Relaxed structures from a DFT study of CH3N(CH)NH2 adsorbed on Rh(111)

They can include metastable forms and reference structures, such as a clean host or a free molecule. Learned potentials proposed many of the starting structures, and made any amorphous part.

A slab (C2H6N2Rh64), relaxed in rev-vdW-DF2 with the first 32 atoms held:
74
Lattice="10.7803 0 0 -5.3901 9.336 0 0 0 25" pbc="T T F"
Rh 0 1.556 6
Rh 2.695 1.556 6
Rh 5.39 1.556 6
Rh 8.085 1.556 6
Rh -1.347 3.89 6
Rh 1.347 3.89 6
Rh 4.043 3.89 6
Rh 6.738 3.89 6
Rh -2.695 6.224 6
Rh 0 6.224 6
Rh 2.695 6.224 6
Rh 5.39 6.224 6
Rh -4.043 8.558 6
Rh -1.348 8.558 6
Rh 1.348 8.558 6
Rh 4.043 8.558 6
Rh 1.347 0.778 8.2
Rh 4.043 0.778 8.2
Rh 6.738 0.778 8.2
Rh 9.433 0.778 8.2
Rh 0 3.112 8.2
Rh 2.695 3.112 8.2
Rh 5.39 3.112 8.2
Rh 8.085 3.112 8.2
Rh -1.347 5.446 8.2
Rh 1.347 5.446 8.2
Rh 4.043 5.446 8.2
Rh 6.738 5.446 8.2
Rh -2.695 7.78 8.2
Rh 0 7.78 8.2
Rh 2.695 7.78 8.2
Rh 5.39 7.78 8.2
Rh 2.698 0.008 10.369
Rh 5.39 0.017 10.383
Rh 10.773 0.004 10.364
Rh 1.343 2.336 10.377
Rh 4.05 2.334 10.374
Rh 6.735 2.327 10.356
Rh 9.425 2.339 10.371
Rh -0.034 4.651 10.414
Rh 2.687 4.66 10.365
Rh 5.397 4.66 10.376
Rh 8.075 4.671 10.367
Rh -1.35 7.008 10.365
Rh 1.336 7 10.362
Rh 4.035 6.998 10.362
Rh 6.734 7.006 10.359
Rh 2.684 9.33 10.352
Rh 0.009 1.544 12.533
Rh 2.726 1.56 12.544
Rh 1.342 3.886 12.544
Rh 4.014 3.908 12.527
Rh 6.7 3.962 12.539
Rh -0.008 6.227 12.535
Rh 2.68 6.22 12.529
Rh -2.696 6.278 12.521
Rh 5.372 6.251 12.524
Rh 1.347 8.525 12.522
Rh 4.045 8.541 12.534
Rh -4.043 8.571 12.529
Rh -1.345 8.579 12.54
Rh 8.119 1.489 12.567
Rh -1.379 3.887 12.636
Rh 5.443 1.591 12.708
C 6.925 1.915 14.119
N 7.136 3.333 14.488
N 8.581 3.641 14.633
H 6.849 1.265 15.012
H -2.119 4.543 15.122
H 9.032 2.892 15.18
H 5.308 3.567 15.456
C 6.361 3.809 15.649
H 6.463 4.9 15.737
H 6.706 3.304 16.568

A slab (C2H6N2Rh64), relaxed in rev-vdW-DF2 with the first 32 atoms held:
74
Lattice="10.7803 0 0 -5.3901 9.336 0 0 0 25" pbc="T T F"
Rh 0 1.556 6
Rh 2.695 1.556 6
Rh 5.39 1.556 6
Rh 8.085 1.556 6
Rh -1.347 3.89 6
Rh 1.347 3.89 6
Rh 4.043 3.89 6
Rh 6.738 3.89 6
Rh -2.695 6.224 6
Rh 0 6.224 6
Rh 2.695 6.224 6
Rh 5.39 6.224 6
Rh -4.043 8.558 6
Rh -1.348 8.558 6
Rh 1.348 8.558 6
Rh 4.043 8.558 6
Rh 1.347 0.778 8.2
Rh 4.043 0.778 8.2
Rh 6.738 0.778 8.2
Rh 9.433 0.778 8.2
Rh 0 3.112 8.2
Rh 2.695 3.112 8.2
Rh 5.39 3.112 8.2
Rh 8.085 3.112 8.2
Rh -1.347 5.446 8.2
Rh 1.347 5.446 8.2
Rh 4.043 5.446 8.2
Rh 6.738 5.446 8.2
Rh -2.695 7.78 8.2
Rh 0 7.78 8.2
Rh 2.695 7.78 8.2
Rh 5.39 7.78 8.2
Rh 2.693 0.003 10.366
Rh 5.389 0.01 10.37
Rh 8.078 0.012 10.367
Rh 10.771 0.003 10.365
Rh 1.341 2.331 10.375
Rh 4.043 2.337 10.361
Rh 6.731 2.33 10.39
Rh 9.419 2.334 10.364
Rh -0.01 4.659 10.364
Rh 2.693 4.66 10.361
Rh 5.392 4.661 10.381
Rh 8.073 4.661 10.384
Rh -1.353 7.004 10.363
Rh 1.341 7.005 10.363
Rh 4.035 7.004 10.365
Rh 6.731 7.002 10.362
Rh -0.025 1.553 12.535
Rh 2.707 1.552 12.534
Rh -1.337 3.89 12.525
Rh 1.339 3.885 12.534
Rh 4.011 3.893 12.526
Rh -2.691 6.244 12.527
Rh -0.009 6.213 12.53
Rh 2.685 6.214 12.529
Rh 5.371 6.25 12.526
Rh 1.341 8.509 12.508
Rh -4.05 8.564 12.531
Rh -1.364 8.556 12.534
Rh 4.04 8.554 12.535
Rh 6.732 3.937 12.587
Rh 5.39 1.54 12.651
Rh 8.068 1.544 12.655
C 6.747 1.469 14.232
N 6.639 3.807 14.702
H 6.735 0.507 14.774
H 5.71 4.192 14.947
H 7.369 4.398 15.122
N 6.765 2.471 15.191
C 6.169 2.272 16.505
H 5.071 2.414 16.472
H 6.385 1.25 16.838
H 6.607 2.978 17.224

A slab (C2H6N2Rh64), relaxed in rev-vdW-DF2 with the first 32 atoms held:
74
Lattice="10.7803 0 0 -5.3901 9.336 0 0 0 25" pbc="T T F"
Rh 0 1.556 6
Rh 2.695 1.556 6
Rh 5.39 1.556 6
Rh 8.085 1.556 6
Rh -1.347 3.89 6
Rh 1.347 3.89 6
Rh 4.043 3.89 6
Rh 6.738 3.89 6
Rh -2.695 6.224 6
Rh 0 6.224 6
Rh 2.695 6.224 6
Rh 5.39 6.224 6
Rh -4.043 8.558 6
Rh -1.348 8.558 6
Rh 1.348 8.558 6
Rh 4.043 8.558 6
Rh 1.347 0.778 8.2
Rh 4.043 0.778 8.2
Rh 6.738 0.778 8.2
Rh 9.433 0.778 8.2
Rh 0 3.112 8.2
Rh 2.695 3.112 8.2
Rh 5.39 3.112 8.2
Rh 8.085 3.112 8.2
Rh -1.347 5.446 8.2
Rh 1.347 5.446 8.2
Rh 4.043 5.446 8.2
Rh 6.738 5.446 8.2
Rh -2.695 7.78 8.2
Rh 0 7.78 8.2
Rh 2.695 7.78 8.2
Rh 5.39 7.78 8.2
Rh 2.691 0.003 10.362
Rh 10.763 0.004 10.363
Rh 1.335 2.344 10.361
Rh 4.035 2.335 10.365
Rh 6.731 2.333 10.367
Rh 9.422 2.339 10.371
Rh -2.698 4.673 10.367
Rh -0.003 4.676 10.364
Rh 2.685 4.681 10.381
Rh 5.381 4.673 10.362
Rh -1.343 7.003 10.367
Rh 1.337 7.007 10.387
Rh 4.025 7.003 10.382
Rh 6.732 7.008 10.365
Rh 0.003 9.331 10.368
Rh 2.684 9.333 10.368
Rh -0.015 1.565 12.533
Rh 2.671 1.571 12.531
Rh 5.377 1.57 12.534
Rh 8.062 1.55 12.534
Rh -1.352 3.913 12.535
Rh 1.329 3.882 12.524
Rh 4.046 3.874 12.527
Rh 6.734 3.893 12.53
Rh -2.713 6.228 12.534
Rh 5.406 6.229 12.526
Rh -4.066 8.571 12.53
Rh -1.407 8.593 12.508
Rh 4.04 8.575 12.525
Rh -0.025 6.248 12.642
Rh 2.728 6.21 12.592
Rh 1.317 8.56 12.651
C 0.579 7.461 14.228
N 2.559 6.214 14.707
H -0.263 7.928 14.768
H 2.444 5.217 14.962
H 3.431 6.569 15.123
N 1.454 6.978 15.191
H 0.569 5.525 16.463
C 0.979 6.553 16.5
H 0.189 7.238 16.828
H 1.804 6.591 17.227

A slab (C2H6N2Rh64), relaxed in rev-vdW-DF2 with the first 32 atoms held:
74
Lattice="10.7803 0 0 -5.3901 9.336 0 0 0 25" pbc="T T F"
Rh 0 1.556 6
Rh 2.695 1.556 6
Rh 5.39 1.556 6
Rh 8.085 1.556 6
Rh -1.347 3.89 6
Rh 1.347 3.89 6
Rh 4.043 3.89 6
Rh 6.738 3.89 6
Rh -2.695 6.224 6
Rh 0 6.224 6
Rh 2.695 6.224 6
Rh 5.39 6.224 6
Rh -4.043 8.558 6
Rh -1.348 8.558 6
Rh 1.348 8.558 6
Rh 4.043 8.558 6
Rh 1.347 0.778 8.2
Rh 4.043 0.778 8.2
Rh 6.738 0.778 8.2
Rh 9.433 0.778 8.2
Rh 0 3.112 8.2
Rh 2.695 3.112 8.2
Rh 5.39 3.112 8.2
Rh 8.085 3.112 8.2
Rh -1.347 5.446 8.2
Rh 1.347 5.446 8.2
Rh 4.043 5.446 8.2
Rh 6.738 5.446 8.2
Rh -2.695 7.78 8.2
Rh 0 7.78 8.2
Rh 2.695 7.78 8.2
Rh 5.39 7.78 8.2
Rh 8.075 0.004 10.366
Rh -1.35 2.341 10.365
Rh 1.336 2.333 10.362
Rh 4.035 2.33 10.362
Rh 6.734 2.339 10.359
Rh -2.692 4.676 10.369
Rh 0 4.685 10.383
Rh 2.684 4.662 10.352
Rh 5.383 4.672 10.364
Rh -1.34 7.002 10.374
Rh 1.344 6.995 10.356
Rh 4.035 7.007 10.371
Rh 6.733 7.004 10.377
Rh -2.703 9.328 10.364
Rh 0.006 9.328 10.376
Rh 5.356 9.319 10.414
Rh -0.008 1.56 12.535
Rh 2.68 1.552 12.53
Rh 5.372 1.583 12.524
Rh 8.084 1.61 12.521
Rh -1.345 3.911 12.54
Rh 1.347 3.857 12.522
Rh 4.045 3.873 12.534
Rh 6.737 3.903 12.529
Rh -2.664 6.228 12.544
Rh 5.399 6.212 12.533
Rh -4.048 8.555 12.544
Rh -1.376 8.577 12.527
Rh 1.31 8.631 12.539
Rh 2.728 6.157 12.568
Rh 4.011 8.555 12.636
Rh 0.052 6.26 12.707
C 1.533 6.585 14.118
N 1.746 8.003 14.488
N 3.192 8.309 14.632
H 1.452 5.935 15.011
H 3.272 9.209 15.125
H 3.643 7.557 15.175
H -0.081 8.246 15.456
C 0.974 8.48 15.65
H 6.475 0.233 15.743
H 1.315 7.967 16.567

A slab (C2H6N2Rh64), relaxed in rev-vdW-DF2 with the first 32 atoms held:
74
Lattice="10.7803 0 0 -5.3901 9.336 0 0 0 25" pbc="T T F"
Rh 0 1.556 6
Rh 2.695 1.556 6
Rh 5.39 1.556 6
Rh 8.085 1.556 6
Rh -1.347 3.89 6
Rh 1.347 3.89 6
Rh 4.043 3.89 6
Rh 6.738 3.89 6
Rh -2.695 6.224 6
Rh 0 6.224 6
Rh 2.695 6.224 6
Rh 5.39 6.224 6
Rh -4.043 8.558 6
Rh -1.348 8.558 6
Rh 1.348 8.558 6
Rh 4.043 8.558 6
Rh 1.347 0.778 8.2
Rh 4.043 0.778 8.2
Rh 6.738 0.778 8.2
Rh 9.433 0.778 8.2
Rh 0 3.112 8.2
Rh 2.695 3.112 8.2
Rh 5.39 3.112 8.2
Rh 8.085 3.112 8.2
Rh -1.347 5.446 8.2
Rh 1.347 5.446 8.2
Rh 4.043 5.446 8.2
Rh 6.738 5.446 8.2
Rh -2.695 7.78 8.2
Rh 0 7.78 8.2
Rh 2.695 7.78 8.2
Rh 5.39 7.78 8.2
Rh 2.692 0.002 10.363
Rh 5.391 0.007 10.364
Rh 8.082 0.009 10.371
Rh 10.773 0.004 10.362
Rh 1.34 2.339 10.362
Rh 4.045 2.339 10.364
Rh 6.743 2.343 10.387
Rh 9.419 2.342 10.375
Rh -0.006 4.666 10.368
Rh 2.687 4.676 10.361
Rh 5.391 4.667 10.378
Rh 8.081 4.66 10.386
Rh -1.352 6.999 10.362
Rh 1.339 7.008 10.372
Rh 4.032 7.006 10.36
Rh 6.734 6.998 10.364
Rh 0.04 1.534 12.514
Rh 5.366 1.546 12.531
Rh 2.696 1.56 12.529
Rh 1.34 3.895 12.53
Rh 4.005 3.898 12.527
Rh -0.02 6.218 12.537
Rh 2.679 6.234 12.533
Rh -2.697 6.253 12.53
Rh 5.365 6.251 12.525
Rh -4.045 8.555 12.529
Rh -1.351 8.56 12.529
Rh 1.343 8.579 12.536
Rh 4.036 8.562 12.529
Rh 8.089 1.564 12.645
Rh -1.35 3.889 12.641
Rh 6.684 3.915 12.583
C 8.798 2.685 14.224
N 6.823 3.932 14.7
H -1.139 2.219 14.761
H 6.947 4.93 14.945
H 5.946 3.589 15.115
N 7.92 3.161 15.186
C 8.384 3.565 16.506
H -1.977 4.589 16.487
H -1.616 2.868 16.834
H 7.55 3.525 17.222
